Relaxed structures from a DFT study of a vacancy of Se next to interstitial H in WSe2 (P63/mmc); 2H polytype, at the measured lattice

They can include metastable forms, forms that only their symmetry keeps from distorting, and reference structures, such as a clean host or a free molecule. Many lattices were held, and may come from another functional. Learned potentials proposed many of the starting structures, and made any amorphous part.

A supercell with the defect (1 H, 79 Se and 40 W atoms, charge +1), relaxed in r2SCAN:
120
Lattice="6.564 -11.3692 0 3.282 0 12.96 -11.487 -8.5269 0" pbc="T T T"
Se -3.285 -18.951 1.568
Se -4.929 -16.105 1.566
Se -1.643 -16.106 1.567
Se -6.574 -13.26 1.569
Se -3.287 -13.262 1.565
Se -0.002 -13.263 1.568
Se 3.28 -13.264 1.57
Se -8.209 -10.427 1.57
Se -4.928 -10.421 1.567
Se -1.643 -10.42 1.567
Se 1.639 -10.421 1.569
Se 4.919 -10.422 1.568
Se -6.567 -7.581 1.567
Se -3.284 -7.578 1.568
Se -0.001 -7.577 1.569
Se 3.278 -7.577 1.569
Se -4.924 -4.737 1.569
Se -1.642 -4.735 1.57
Se 1.643 -4.733 1.572
Se -0.002 -1.895 1.571
W -4.926 -18.001 3.235
W -1.644 -18.001 3.235
W -6.568 -15.158 3.236
W -3.285 -15.159 3.233
W -0.002 -15.158 3.236
W -8.209 -12.315 3.245
W -4.928 -12.316 3.235
W -1.643 -12.315 3.234
W 1.639 -12.315 3.238
W 4.921 -12.316 3.239
W -9.849 -9.475 3.239
W -6.569 -9.474 3.236
W -3.284 -9.473 3.234
W -0.001 -9.472 3.237
W 3.279 -9.473 3.237
W -4.926 -6.631 3.236
W -1.642 -6.63 3.237
W 1.639 -6.63 3.239
W -3.284 -3.789 3.238
W -0.002 -3.789 3.24
Se -3.285 -18.947 4.905
Se -4.925 -16.107 4.903
Se -1.644 -16.105 4.903
Se -6.566 -13.266 4.905
Se -3.283 -13.264 4.899
Se -0.003 -13.263 4.904
Se 3.279 -13.263 4.908
Se -8.208 -10.419 4.91
Se -4.925 -10.419 4.901
Se -1.643 -10.421 4.904
Se 1.639 -10.42 4.907
Se 4.921 -10.421 4.906
Se -6.567 -7.578 4.904
Se -3.285 -7.578 4.904
Se -0.002 -7.578 4.907
Se 3.28 -7.58 4.906
Se -4.926 -4.737 4.906
Se -1.644 -4.737 4.908
Se 1.637 -4.738 4.911
Se -0.003 -1.894 4.909
Se -4.92 -12.313 7.933
Se -3.266 -15.133 8.043
Se -1.655 -12.335 8.043
Se -6.536 -9.471 8.043
Se -3.305 -9.475 8.043
Se 4.916 -6.606 8.04
Se 3.3 -3.808 8.041
Se -1.628 -17.993 8.071
Se 0.003 -15.156 8.074
Se 3.285 -15.159 8.077
Se 1.636 -12.317 8.074
Se 4.925 -12.314 8.07
Se -0.007 -9.476 8.068
Se 3.282 -9.464 8.069
Se 6.57 -9.463 8.062
Se -4.92 -6.631 8.075
Se -1.647 -6.636 8.075
Se 1.642 -6.63 8.07
Se 0.008 -3.795 8.073
Se 1.652 -0.947 8.064
W -1.645 -16.09 9.741
W 1.641 -16.106 9.746
W -0.019 -13.261 9.742
W 3.282 -13.26 9.742
W -3.351 -13.221 9.674
W -4.921 -10.5 9.673
W -1.677 -10.441 9.716
W 1.638 -10.418 9.738
W 4.927 -10.411 9.733
W 8.216 -10.414 9.731
W -6.553 -7.59 9.741
W -3.291 -7.597 9.743
W -0.003 -7.581 9.739
W 3.294 -7.56 9.737
W 6.568 -7.536 9.711
W -1.636 -4.742 9.744
W 1.665 -4.737 9.739
W 4.998 -4.694 9.672
W 0.01 -1.895 9.735
W 3.322 -1.913 9.712
H -4.922 -12.312 10.62
Se -1.639 -17.999 11.404
Se -0.005 -15.153 11.413
Se 3.287 -15.156 11.411
Se -3.315 -15.089 11.38
Se -1.719 -12.319 11.383
Se 1.63 -12.31 11.406
Se 4.934 -12.307 11.402
Se -6.521 -9.536 11.381
Se -3.324 -9.541 11.383
Se -0.025 -9.488 11.394
Se 3.289 -9.459 11.402
Se 6.572 -9.443 11.387
Se -4.922 -6.638 11.414
Se -1.644 -6.644 11.41
Se 1.648 -6.63 11.407
Se 4.963 -6.561 11.378
Se 0.019 -3.788 11.405
Se 3.365 -3.791 11.38
Se 1.672 -0.954 11.388
